Relaxed structures from a DFT study of Cu (Fm-3m); under a constant hydrostatic pressure of 4 GPa, in shear on (111) along [11-2]

They can include metastable forms, forms that only their symmetry keeps from distorting, and reference structures, such as a clean host or a free molecule. Many lattices were held, and may come from another functional.

The crystal (Cu), relaxed in r2SCAN with the lattice free, under a hydrostatic pressure of 4 GPa:
{"group": "Fm-3m", "cell": {"a": 3.546}, "sites": [["Cu", "4a", 0, 0, 0]]}

The crystal (Cu), relaxed in r2SCAN with its shear strain held at 1.4% and its other strains free, under a hydrostatic pressure of 4 GPa:
{"group": "C2/m", "cell": {"a": 4.323, "b": 2.515, "c": 2.522, "beta": 125.59}, "sites": [["Cu", "2a", 0, 0, 0]]}

The crystal (Cu), relaxed in r2SCAN with its shear strain held at 3.5% and its other strains free, under a hydrostatic pressure of 4 GPa:
{"group": "C2/m", "cell": {"a": 4.295, "b": 2.526, "c": 2.543, "beta": 126.12}, "sites": [["Cu", "2a", 0, 0, 0]]}

The crystal (Cu), relaxed in r2SCAN with its shear strain held at 7% and its other strains free, under a hydrostatic pressure of 4 GPa:
{"group": "C2/m", "cell": {"a": 4.255, "b": 2.547, "c": 2.581, "beta": 127.08}, "sites": [["Cu", "2a", 0, 0, 0]]}

The crystal (Cu), relaxed in r2SCAN with its shear strain held at 10.5% and its other strains free, under a hydrostatic pressure of 4 GPa:
{"group": "C2/m", "cell": {"a": 4.218, "b": 2.569, "c": 2.618, "beta": 128.1}, "sites": [["Cu", "2a", 0, 0, 0]]}

The crystal (Cu), relaxed in r2SCAN with its shear strain held at 17.5% and its other strains free, under a hydrostatic pressure of 4 GPa:
{"group": "C2/m", "cell": {"a": 4.157, "b": 2.615, "c": 2.695, "beta": 130.25}, "sites": [["Cu", "2a", 0, 0, 0]]}

The crystal (Cu), relaxed in r2SCAN with its shear strain held at 12.25% and its other strains free, under a hydrostatic pressure of 4 GPa:
{"group": "C2/m", "cell": {"a": 4.202, "b": 2.58, "c": 2.637, "beta": 128.63}, "sites": [["Cu", "2a", 0, 0, 0]]}

The crystal (Cu), relaxed in r2SCAN with its shear strain held at 15.75% and its other strains free, under a hydrostatic pressure of 4 GPa:
{"group": "C2/m", "cell": {"a": 4.172, "b": 2.604, "c": 2.676, "beta": 129.71}, "sites": [["Cu", "2a", 0, 0, 0]]}

The crystal (Cu), relaxed in r2SCAN with its shear strain held at 14% and its other strains free, under a hydrostatic pressure of 4 GPa:
{"group": "C2/m", "cell": {"a": 4.187, "b": 2.591, "c": 2.657, "beta": 129.17}, "sites": [["Cu", "2a", 0, 0, 0]]}

The crystal (Cu), relaxed in PBEsol with the lattice free, under a hydrostatic pressure of 4 GPa:
{"group": "Fm-3m", "cell": {"a": 3.536}, "sites": [["Cu", "4a", 0, 0, 0]]}

The crystal (Cu), relaxed in PBEsol with its shear strain held at 1.4% and its other strains free, under a hydrostatic pressure of 4 GPa:
{"group": "C2/m", "cell": {"a": 4.311, "b": 2.508, "c": 2.515, "beta": 125.59}, "sites": [["Cu", "2a", 0, 0, 0]]}

The crystal (Cu), relaxed in PBEsol with its shear strain held at 3.5% and its other strains free, under a hydrostatic pressure of 4 GPa:
{"group": "C2/m", "cell": {"a": 4.284, "b": 2.519, "c": 2.537, "beta": 126.11}, "sites": [["Cu", "2a", 0, 0, 0]]}

The crystal (Cu), relaxed in PBEsol with its shear strain held at 7% and its other strains free, under a hydrostatic pressure of 4 GPa:
{"group": "C2/m", "cell": {"a": 4.244, "b": 2.539, "c": 2.574, "beta": 127.07}, "sites": [["Cu", "2a", 0, 0, 0]]}

The crystal (Cu), relaxed in PBEsol with its shear strain held at 10.5% and its other strains free, under a hydrostatic pressure of 4 GPa:
{"group": "C2/m", "cell": {"a": 4.209, "b": 2.56, "c": 2.613, "beta": 128.09}, "sites": [["Cu", "2a", 0, 0, 0]]}

The crystal (Cu), relaxed in PBEsol with its shear strain held at 17.5% and its other strains free, under a hydrostatic pressure of 4 GPa:
{"group": "C2/m", "cell": {"a": 4.15, "b": 2.603, "c": 2.69, "beta": 130.23}, "sites": [["Cu", "2a", 0, 0, 0]]}

The crystal (Cu), relaxed in PBEsol with its shear strain held at 12.25% and its other strains free, under a hydrostatic pressure of 4 GPa:
{"group": "C2/m", "cell": {"a": 4.193, "b": 2.57, "c": 2.632, "beta": 128.62}, "sites": [["Cu", "2a", 0, 0, 0]]}

The crystal (Cu), relaxed in PBEsol with its shear strain held at 15.75% and its other strains free, under a hydrostatic pressure of 4 GPa:
{"group": "C2/m", "cell": {"a": 4.164, "b": 2.592, "c": 2.671, "beta": 129.69}, "sites": [["Cu", "2a", 0, 0, 0]]}

The crystal (Cu), relaxed in PBEsol with its shear strain held at 14% and its other strains free, under a hydrostatic pressure of 4 GPa:
{"group": "C2/m", "cell": {"a": 4.178, "b": 2.581, "c": 2.651, "beta": 129.16}, "sites": [["Cu", "2a", 0, 0, 0]]}

The crystal (Cu), relaxed in RPBE with the lattice free, under a hydrostatic pressure of 4 GPa:
{"group": "Fm-3m", "cell": {"a": 3.636}, "sites": [["Cu", "4a", 0, 0, 0]]}

The crystal (Cu), relaxed in RPBE with its shear strain held at 1.4% and its other strains free, under a hydrostatic pressure of 4 GPa:
{"group": "C2/m", "cell": {"a": 4.433, "b": 2.579, "c": 2.586, "beta": 125.59}, "sites": [["Cu", "2a", 0, 0, 0]]}

The crystal (Cu), relaxed in RPBE with its shear strain held at 3.5% and its other strains free, under a hydrostatic pressure of 4 GPa:
{"group": "C2/m", "cell": {"a": 4.405, "b": 2.59, "c": 2.608, "beta": 126.1}, "sites": [["Cu", "2a", 0, 0, 0]]}

The crystal (Cu), relaxed in RPBE with its shear strain held at 7% and its other strains free, under a hydrostatic pressure of 4 GPa:
{"group": "C2/m", "cell": {"a": 4.364, "b": 2.61, "c": 2.647, "beta": 127.06}, "sites": [["Cu", "2a", 0, 0, 0]]}

The crystal (Cu), relaxed in RPBE with its shear strain held at 10.5% and its other strains free, under a hydrostatic pressure of 4 GPa:
{"group": "C2/m", "cell": {"a": 4.328, "b": 2.631, "c": 2.687, "beta": 128.08}, "sites": [["Cu", "2a", 0, 0, 0]]}

The crystal (Cu), relaxed in RPBE with its shear strain held at 17.5% and its other strains free, under a hydrostatic pressure of 4 GPa:
{"group": "C2/m", "cell": {"a": 4.269, "b": 2.676, "c": 2.767, "beta": 130.23}, "sites": [["Cu", "2a", 0, 0, 0]]}

The crystal (Cu), relaxed in RPBE with its shear strain held at 12.25% and its other strains free, under a hydrostatic pressure of 4 GPa:
{"group": "C2/m", "cell": {"a": 4.312, "b": 2.642, "c": 2.707, "beta": 128.61}, "sites": [["Cu", "2a", 0, 0, 0]]}

The crystal (Cu), relaxed in RPBE with its shear strain held at 15.75% and its other strains free, under a hydrostatic pressure of 4 GPa:
{"group": "C2/m", "cell": {"a": 4.283, "b": 2.664, "c": 2.747, "beta": 129.69}, "sites": [["Cu", "2a", 0, 0, 0]]}

The crystal (Cu), relaxed in RPBE with its shear strain held at 14% and its other strains free, under a hydrostatic pressure of 4 GPa:
{"group": "C2/m", "cell": {"a": 4.297, "b": 2.653, "c": 2.727, "beta": 129.15}, "sites": [["Cu", "2a", 0, 0, 0]]}
